Relaxed crystal structures

RbGe3NbO9 (P-6c2), relaxed in r2SCAN:
{"group": "P-6c2", "cell": {"a": 7.073, "c": 10.217}, "sites": [["Rb", "2a", 0, 0, 0], ["Ge", "6k", 0.454, 0.0442, 0.25], ["Nb", "2c", "1/3", "2/3", 0], ["O", "6k", 0.4031, 0.2641, 0.25], ["O", "12l", 0.1059, 0.4359, 0.1105]]}

K2Nb2WO9 (Cm), relaxed in r2SCAN:
{"group": "Cm", "cell": {"a": 5.586, "b": 5.571, "c": 12.087, "beta": 90.82}, "sites": [["W", "2a", 0.025, 0, 0], ["Nb", "2a", -0.0183, 0, 0.3107], ["Nb", "2a", -0.0265, 0, 0.6534], ["K", "2a", 0.4684, 0, 0.4866], ["K", "2a", 0.4864, 0, 0.8295], ["O", "2a", -0.0394, 0, 0.1554], ["O", "2a", -0.0349, 0, 0.5026], ["O", "2a", -0.0308, 0, 0.8498], ["O", "4b", 0.2325, 0.2447, 1.0015], ["O", "4b", 0.2029, 0.25, 0.332], ["O", "4b", 0.2198, 0.2495, 0.6723]]}

K4Nb2W3O16 (Fmm2), relaxed in r2SCAN:
{"group": "Fmm2", "cell": {"a": 42.062, "b": 5.533, "c": 5.539}, "sites": [["W", "4a", 0, 0, 0.045], ["Nb", "8d", 0.1005, 0, 0.0126], ["W", "8d", 0.2009, 0, 0.0341], ["K", "8d", 0.05, 0, 0.5193], ["K", "8d", 0.1482, 0, 0.5139], ["O", "8d", 0.0441, 0, 0.0078], ["O", "8d", 0.144, 0, 0.0105], ["O", "8d", 0.2408, 0, 0.0187], ["O", "8c", 0, 0.2487, 0.2633], ["O", "16e", 0.0951, 0.2495, 0.2616], ["O", "16e", 0.1937, 0.2498, 0.256]]}

K4Nb2Mo3O16 (Fmm2), relaxed in r2SCAN:
{"group": "Fmm2", "cell": {"a": 41.599, "b": 5.587, "c": 5.6}, "sites": [["Mo", "4a", 0, 0, 0.06], ["Nb", "8d", 0.1002, 0, 0.0171], ["Mo", "8d", 0.201, 0, 0.0519], ["K", "8d", 0.0498, 0, 0.5228], ["K", "8d", 0.1481, 0, 0.518], ["O", "8d", 0.0439, 0, 0.0045], ["O", "8d", 0.1442, 0, 0.0096], ["O", "8d", 0.2408, 0, 0.019], ["O", "8c", 0, 0.2457, 0.2638], ["O", "16e", 0.0952, 0.2497, 0.2587], ["O", "16e", 0.1939, 0.247, 0.2544]]}

K2Nb2WO9 (P21/m), relaxed in r2SCAN:
{"group": "P2_1/m", "cell": {"a": 3.957, "b": 3.883, "c": 23.713, "beta": 93.96}, "sites": [["Nb", "2e", 0.0786, 0.25, 0.057], ["Nb", "2e", 0.1379, 0.25, 0.2344], ["W", "2e", 0.2342, 0.25, 0.4127], ["K", "2e", 0.595, 0.75, 0.143], ["K", "2e", 0.6698, 0.75, 0.3191], ["O", "2e", 0.0208, 0.75, 0.0384], ["O", "2e", 0.5404, 0.25, 0.0542], ["O", "2e", 0.0795, 0.25, 0.1346], ["O", "2e", 0.1133, 0.75, 0.2233], ["O", "2e", 0.6184, 0.25, 0.2258], ["O", "2e", 0.1592, 0.25, 0.3118], ["O", "2e", 0.1899, 0.75, 0.3996], ["O", "2e", 0.6894, 0.25, 0.4006], ["O", "2e", 0.2431, 0.25, 0.4836]]}

K2Nb2MoO9 (Pm), relaxed in r2SCAN:
{"group": "Pm", "cell": {"a": 4.009, "b": 3.883, "c": 23.557, "beta": 93.97}, "sites": [["Mo", "1b", 0.901, 0.5, 0.9429], ["Mo", "1a", 0.4214, 0, 0.7678], ["Nb", "1a", 0.1011, 0, 0.0568], ["Nb", "1a", 0.1623, 0, 0.2343], ["Nb", "1a", 0.24, 0, 0.4118], ["Nb", "1a", 0.3181, 0, 0.5892], ["K", "1b", 0.6138, 0.5, 0.1432], ["K", "1b", 0.6877, 0.5, 0.32], ["K", "1b", 0.7657, 0.5, 0.4973], ["K", "1b", 0.8472, 0.5, 0.6742], ["O", "1b", 0.9298, 0.5, 0.8726], ["O", "1a", 0.9812, 0, 0.9622], ["O", "1b", 0.4748, 0.5, 0.95], ["O", "1b", 0.0365, 0.5, 0.0382], ["O", "1a", 0.5543, 0, 0.0548], ["O", "1a", 0.0944, 0, 0.135], ["O", "1b", 0.124, 0.5, 0.2233], ["O", "1a", 0.6304, 0, 0.2266], ["O", "1a", 0.1761, 0, 0.3123], ["O", "1b", 0.2006, 0.5, 0.401], ["O", "1a", 0.7079, 0, 0.4037], ["O", "1a", 0.2543, 0, 0.4897], ["O", "1b", 0.2789, 0.5, 0.5784], ["O", "1a", 0.7863, 0, 0.5811], ["O", "1a", 0.3313, 0, 0.6671], ["O", "1b", 0.3622, 0.5, 0.7546], ["O", "1a", 0.8564, 0, 0.7566], ["O", "1a", 0.415, 0, 0.8384]]}

K2Nb2MoO9 (P1), relaxed in r2SCAN:
{"group": "P1", "cell": {"a": 3.997, "b": 3.904, "c": 23.476, "alpha": 89.94, "beta": 94.04, "gamma": 89.99}, "sites": [["Mo", "1a", 0.905, 0.555, 0.9429], ["Mo", "1a", 0.4246, 0.0831, 0.7681], ["Nb", "1a", 0.1016, 0.0532, 0.0567], ["Nb", "1a", 0.1626, 0.0522, 0.2343], ["Nb", "1a", 0.2409, 0.0511, 0.4119], ["Nb", "1a", 0.3195, 0.0506, 0.5895], ["K", "1a", 0.6154, 0.5527, 0.1431], ["K", "1a", 0.6895, 0.5516, 0.3201], ["K", "1a", 0.7682, 0.5506, 0.4975], ["K", "1a", 0.8502, 0.554, 0.6742], ["O", "1a", 0.9324, 0.554, 0.8724], ["O", "1a", 0.9833, 0.0537, 0.9621], ["O", "1a", 0.4775, 0.5538, 0.9502], ["O", "1a", 0.0398, 0.5533, 0.0386], ["O", "1a", 0.5566, 0.0532, 0.0546], ["O", "1a", 0.0963, 0.0528, 0.1352], ["O", "1a", 0.1288, 0.5522, 0.224], ["O", "1a", 0.6336, 0.0522, 0.2265], ["O", "1a", 0.1785, 0.0517, 0.3127], ["O", "1a", 0.2061, 0.5511, 0.4018], ["O", "1a", 0.7118, 0.0511, 0.4037], ["O", "1a", 0.2574, 0.0506, 0.4902], ["O", "1a", 0.2851, 0.55, 0.5793], ["O", "1a", 0.7908, 0.05, 0.5813], ["O", "1a", 0.3349, 0.0482, 0.6677], ["O", "1a", 0.3681, 0.542, 0.7551], ["O", "1a", 0.8619, 1.047, 0.7564], ["O", "1a", 0.4174, 0.054, 0.8389]]}

K2Nb2MoO9 (Cm), relaxed in r2SCAN:
{"group": "Cm", "cell": {"a": 5.639, "b": 5.623, "c": 23.764, "beta": 89.48}, "sites": [["Mo", "2a", 0.048, 0, 0], ["Mo", "2a", 0.0575, 0, 0.8457], ["Nb", "2a", 0.1013, 0, 0.1561], ["Nb", "2a", 0.1112, 0, 0.3274], ["Nb", "2a", 0.1083, 0, 0.5004], ["Nb", "2a", 0.1046, 0, 0.6735], ["K", "2a", 0.6188, 0, 0.2436], ["K", "2a", 0.6176, 0, 0.4167], ["K", "2a", 0.6143, 0, 0.5897], ["K", "2a", 0.5998, 0, 0.7612], ["O", "4b", 0.3568, 0.2609, 0.9993], ["O", "2a", 0.131, 0, 0.0762], ["O", "4b", 0.3864, 0.2519, 0.165], ["O", "2a", 0.1279, 0, 0.2499], ["O", "4b", 0.3803, 0.2497, 0.3354], ["O", "2a", 0.1241, 0, 0.4229], ["O", "4b", 0.3768, 0.2496, 0.5083], ["O", "2a", 0.1208, 0, 0.5961], ["O", "4b", 0.3722, 0.2505, 0.6811], ["O", "2a", 0.1237, 0, 0.7693], ["O", "4b", 0.8608, 0.2414, 0.8456], ["O", "2a", 0.136, 0, 0.9224]]}

K2Nb2MoO9 (P-1), relaxed in r2SCAN:
{"group": "P-1", "cell": {"a": 3.976, "b": 3.917, "c": 23.567, "alpha": 89.85, "beta": 93.99, "gamma": 89.98}, "sites": [["Nb", "2i", 0.0824, 0.2491, 0.0565], ["Nb", "2i", 0.1411, 0.2469, 0.2342], ["Mo", "2i", 0.2466, 0.2788, 0.4129], ["K", "2i", 0.5975, 0.7478, 0.1429], ["K", "2i", 0.6733, 0.7493, 0.319], ["O", "2i", 0.023, 0.7494, 0.0387], ["O", "2i", 0.5406, 0.2491, 0.054], ["O", "2i", 0.08, 0.2478, 0.1346], ["O", "2i", 0.115, 0.7462, 0.2239], ["O", "2i", 0.6187, 0.2462, 0.2257], ["O", "2i", 0.1599, 0.2438, 0.312], ["O", "2i", 0.1928, 0.7355, 0.3998], ["O", "2i", 0.6873, 0.2402, 0.4006], ["O", "2i", 0.2425, 0.2497, 0.4834]]}

K4Nb4V2O17 (P3m1), relaxed in r2SCAN:
{"group": "P3m1", "cell": {"a": 5.65, "c": 14.22}, "sites": [["V", "1a", 0, 0, 0.961], ["V", "1c", "2/3", "1/3", 0.7037], ["Nb", "1b", "1/3", "2/3", 0.0829], ["Nb", "1c", "2/3", "1/3", 0.2409], ["Nb", "1a", 0, 0, 0.4071], ["Nb", "1b", "1/3", "2/3", 0.5694], ["K", "1a", 0, 0, 0.1745], ["K", "1b", "1/3", "2/3", 0.3301], ["K", "1c", "2/3", "1/3", 0.4856], ["K", "1a", 0, 0, 0.6679], ["O", "1a", 0, 0, 0.8493], ["O", "1c", "2/3", "1/3", 0.8157], ["O", "3d", 0.1659, 0.8341, 0.009], ["O", "3d", 0.4978, 0.5022, 0.1705], ["O", "3d", 0.8339, 0.1661, 0.3318], ["O", "3d", 0.1673, 0.8327, 0.4951], ["O", "3d", 0.5005, 0.4995, 0.6563]]}

K4Nb4V2O17 (Cm), relaxed in r2SCAN:
{"group": "Cm", "cell": {"a": 9.794, "b": 5.676, "c": 14.251, "beta": 90.49}, "sites": [["K", "2a", 0, 0, 0], ["K", "2a", 0.0027, 0, 0.5052], ["K", "2a", 0.3349, 0, 0.6604], ["K", "2a", 0.6674, 0, 0.8161], ["Nb", "2a", 0.0073, 0, 0.7388], ["Nb", "2a", 0.3376, 0, 0.901], ["Nb", "2a", 0.3406, 0, 0.4132], ["Nb", "2a", 0.6758, 0, 0.5718], ["V", "2a", 0.667, 0, 0.0341], ["V", "2a", 0.9996, 0, 0.2919], ["O", "2a", 0.0041, 0, 0.1804], ["O", "2a", 0.1597, 0, 0.826], ["O", "2a", 0.1612, 0, 0.3417], ["O", "2a", 0.4898, 0, 0.5009], ["O", "2a", 0.4971, 0, 0.988], ["O", "2a", 0.6717, 0, 0.1457], ["O", "2a", 0.8245, 0, 0.662], ["O", "4b", 0.076, 0.2466, 0.663], ["O", "4b", 0.2458, 0.2485, 0.501], ["O", "4b", 0.2464, 0.2515, 0.9863], ["O", "4b", 0.4101, 0.2466, 0.8262], ["O", "4b", 0.4132, 0.2515, 0.3388]]}
